Relaxed structures from a DFT study of AlMe2(OiPr) adsorbed on bare Ni(111)

They can include metastable forms and reference structures, such as a clean host or a free molecule. Learned potentials proposed many of the starting structures, and made any amorphous part.

A slab (AlC5H13Ni64O, net moment 39.2 μB), relaxed in vdW-DF2 with the first 32 atoms held:
84
Lattice="10.2343 0 0 -5.1172 8.8632 0 0 0 31.326" pbc="T T F"
Ni 0 1.478 5.221
Ni 2.558 1.478 5.221
Ni 5.118 1.478 5.221
Ni 7.676 1.478 5.221
Ni -1.279 3.693 5.221
Ni 1.279 3.693 5.221
Ni 3.837 3.693 5.221
Ni 6.397 3.693 5.221
Ni -2.558 5.909 5.221
Ni 0 5.909 5.221
Ni 2.558 5.909 5.221
Ni 5.118 5.909 5.221
Ni -3.837 8.125 5.221
Ni -1.279 8.125 5.221
Ni 1.279 8.125 5.221
Ni 3.837 8.125 5.221
Ni 1.279 0.738 7.31
Ni 3.837 0.738 7.31
Ni 6.397 0.738 7.31
Ni 8.955 0.738 7.31
Ni 0 2.954 7.31
Ni 2.558 2.954 7.31
Ni 5.118 2.954 7.31
Ni 7.676 2.954 7.31
Ni -1.279 5.17 7.31
Ni 1.279 5.17 7.31
Ni 3.837 5.17 7.31
Ni 6.397 5.17 7.31
Ni -2.558 7.386 7.31
Ni 0 7.386 7.31
Ni 2.558 7.386 7.31
Ni 5.118 7.386 7.31
Ni 1.28 2.212 9.386
Ni 3.841 2.215 9.392
Ni 6.401 2.221 9.388
Ni 8.953 2.218 9.386
Ni -0.002 4.433 9.379
Ni 2.563 4.431 9.388
Ni 5.121 4.434 9.384
Ni -2.558 4.457 9.427
Ni -3.811 6.634 9.44
Ni -1.303 6.633 9.431
Ni 1.274 6.648 9.383
Ni 3.846 6.648 9.379
Ni -5.112 8.854 9.386
Ni -2.561 8.857 9.385
Ni -0.004 8.856 9.388
Ni 2.56 8.862 9.388
Ni 2.555 1.481 11.449
Ni -1.269 3.676 11.432
Ni 1.28 3.69 11.449
Ni 6.393 3.679 11.435
Ni 0.016 5.91 11.431
Ni 2.552 5.916 11.44
Ni 5.109 5.925 11.448
Ni -1.276 8.138 11.443
Ni 0.001 1.476 11.451
Ni 5.118 1.473 11.457
Ni 7.675 1.474 11.458
Ni 3.833 3.691 11.463
Ni -3.848 8.127 11.474
Ni 1.278 8.128 11.457
Ni 3.827 8.13 11.453
Ni -2.569 5.9 11.884
H 4.139 4.077 13.614
Al 6.15 6.709 13.751
H -1.659 4.622 13.855
C -2.049 5.64 13.911
H -1.234 6.336 14.107
H 2.243 0.067 14.457
C 4.326 4.462 14.645
O 4.959 5.737 14.55
H 0.494 0.207 14.681
H 6.172 3.314 14.802
H 2.35 5.344 14.773
H -2.668 5.612 14.825
C -3.773 8.389 14.765
C 2.961 4.625 15.325
H 4.743 2.471 15.418
C 5.236 3.446 15.352
H 2.43 3.669 15.357
H -3.667 8.119 15.823
H 3.089 4.993 16.346
H 5.47 3.789 16.363

A slab (AlC5H13Ni64O, net moment 38.4 μB), relaxed in rev-vdW-DF2 with the first 32 atoms held:
84
Lattice="9.8913 0 0 -4.9457 8.5661 0 0 0 30.276" pbc="T T F"
Ni 0 1.428 5.046
Ni 2.472 1.428 5.046
Ni 4.946 1.428 5.046
Ni 7.419 1.428 5.046
Ni -1.236 3.57 5.046
Ni 1.236 3.57 5.046
Ni 3.709 3.57 5.046
Ni 6.182 3.57 5.046
Ni -2.473 5.711 5.046
Ni 0 5.711 5.046
Ni 2.473 5.711 5.046
Ni 4.946 5.711 5.046
Ni -3.709 7.853 5.046
Ni -1.236 7.853 5.046
Ni 1.236 7.853 5.046
Ni 3.709 7.853 5.046
Ni 1.236 0.714 7.065
Ni 3.709 0.714 7.065
Ni 6.182 0.714 7.065
Ni 8.655 0.714 7.065
Ni 0 2.855 7.065
Ni 2.472 2.855 7.065
Ni 4.946 2.855 7.065
Ni 7.419 2.855 7.065
Ni -1.236 4.997 7.065
Ni 1.236 4.997 7.065
Ni 3.709 4.997 7.065
Ni 6.182 4.997 7.065
Ni -2.473 7.138 7.065
Ni 0 7.138 7.065
Ni 2.473 7.138 7.065
Ni 4.946 7.138 7.065
Ni 7.411 0.006 9.116
Ni 1.246 2.142 9.056
Ni 3.714 2.136 9.073
Ni 6.204 2.128 9.105
Ni 8.646 2.131 9.094
Ni -2.465 4.279 9.067
Ni 0.005 4.291 9.091
Ni 2.476 4.278 9.071
Ni 4.952 4.279 9.076
Ni -3.709 6.429 9.076
Ni -1.228 6.424 9.084
Ni 1.243 6.426 9.082
Ni 3.712 6.414 9.051
Ni -4.94 8.564 9.054
Ni -2.461 8.556 9.103
Ni 0.005 8.561 9.085
Ni 0.036 1.429 11.041
Ni 3.734 7.812 11.033
Ni 2.473 1.437 11.077
Ni 4.936 1.456 11.053
Ni -1.229 3.574 11.058
Ni 1.247 3.556 11.069
Ni 3.712 3.567 11.075
Ni 6.181 3.582 11.063
Ni -2.501 5.703 11.051
Ni 0.006 5.693 11.128
Ni 2.51 5.688 11.054
Ni 4.947 5.704 11.08
Ni 1.247 7.84 11.116
Ni -3.725 7.858 11.103
Ni -1.249 7.854 11.132
Ni 7.42 1.443 11.258
C 0.003 7.126 12.659
Al 9.248 0.336 13.067
H -0.003 6.095 13.098
H -0.896 7.644 13.086
H 0.895 7.642 13.091
O 7.685 1.199 13.301
H 5.324 2.487 13.531
H 7.5 3.917 13.513
C 5.706 2.003 14.45
C 7.225 1.974 14.431
H -0.955 3.319 14.391
C 7.836 3.368 14.412
H 5.29 0.987 14.505
H -3.804 7.823 14.562
C -4.687 8.45 14.754
H 0.594 0.795 15.277
H 7.585 1.438 15.332
H 5.34 2.578 15.314
H 7.527 3.94 15.3
H 4.532 7.897 15.431

A slab (AlC5H13Ni64O, net moment 38.8 μB), relaxed in vdW-DF2 with the first 32 atoms held:
84
Lattice="10.2343 0 0 -5.1172 8.8632 0 0 0 31.326" pbc="T T F"
Ni 0 1.478 5.221
Ni 2.558 1.478 5.221
Ni 5.118 1.478 5.221
Ni 7.676 1.478 5.221
Ni -1.279 3.693 5.221
Ni 1.279 3.693 5.221
Ni 3.837 3.693 5.221
Ni 6.397 3.693 5.221
Ni -2.558 5.909 5.221
Ni 0 5.909 5.221
Ni 2.558 5.909 5.221
Ni 5.118 5.909 5.221
Ni -3.837 8.125 5.221
Ni -1.279 8.125 5.221
Ni 1.279 8.125 5.221
Ni 3.837 8.125 5.221
Ni 1.279 0.738 7.31
Ni 3.837 0.738 7.31
Ni 6.397 0.738 7.31
Ni 8.955 0.738 7.31
Ni 0 2.954 7.31
Ni 2.558 2.954 7.31
Ni 5.118 2.954 7.31
Ni 7.676 2.954 7.31
Ni -1.279 5.17 7.31
Ni 1.279 5.17 7.31
Ni 3.837 5.17 7.31
Ni 6.397 5.17 7.31
Ni -2.558 7.386 7.31
Ni 0 7.386 7.31
Ni 2.558 7.386 7.31
Ni 5.118 7.386 7.31
Ni 10.231 0.002 9.372
Ni 1.278 2.216 9.373
Ni 3.836 2.213 9.382
Ni 6.416 2.203 9.422
Ni 8.943 2.204 9.414
Ni -2.554 4.426 9.376
Ni 0.003 4.448 9.41
Ni 2.556 4.429 9.383
Ni 5.117 4.431 9.385
Ni -1.274 6.648 9.396
Ni 3.836 6.649 9.369
Ni -3.842 6.654 9.383
Ni 1.282 6.65 9.393
Ni -2.545 8.852 9.422
Ni 0.003 8.86 9.396
Ni 7.662 0.005 9.45
Ni 5.091 1.514 11.428
Ni -1.275 3.704 11.432
Ni 6.382 3.715 11.441
Ni -2.6 5.899 11.423
Ni 2.595 5.888 11.429
Ni 0.031 1.471 11.456
Ni 2.553 1.489 11.457
Ni 1.28 3.681 11.45
Ni 3.83 3.695 11.458
Ni -0.004 5.902 11.521
Ni 5.11 5.905 11.459
Ni -3.853 8.129 11.472
Ni -1.297 8.122 11.516
Ni 1.276 8.105 11.496
Ni 3.866 8.093 11.458
Ni 7.642 1.509 11.658
C -0.013 7.328 13.203
Al 9.497 0.406 13.531
H -0.025 6.313 13.627
H 0.878 7.833 13.6
H -0.892 7.853 13.608
O 7.95 1.277 13.802
H 5.417 2.18 14.229
H 7.352 3.961 14.153
H -1.318 3.555 14.883
C 7.437 1.959 14.999
C 7.833 3.441 14.986
H -4.002 8.194 14.971
C 5.922 1.754 15.102
H 5.675 0.693 15.162
C -4.896 8.782 15.194
H 0.534 0.816 15.739
H 7.92 1.47 15.855
H 7.521 3.923 15.917
H 4.7 8.191 15.859
H 5.535 2.249 15.996
